Relaxed crystal structures

La2GaN3 (C2/c), relaxed in HSE06:
{"group": "C2/c", "cell": {"a": 5.707, "b": 10.908, "c": 11.944, "beta": 93.53}, "sites": [["La", "8f", 0.2384, 0.1054, 0.4252], ["La", "8f", 0.2398, 0.207, 0.8492], ["Ga", "8f", 0.2309, 0.4983, 0.3373], ["N", "4e", 0, 0.5988, 0.25], ["N", "4e", 0, 0.9913, 0.25], ["N", "8f", 0.1726, 0.3227, 0.3708], ["N", "8f", 0.2166, 0.1006, 0.0283]]}
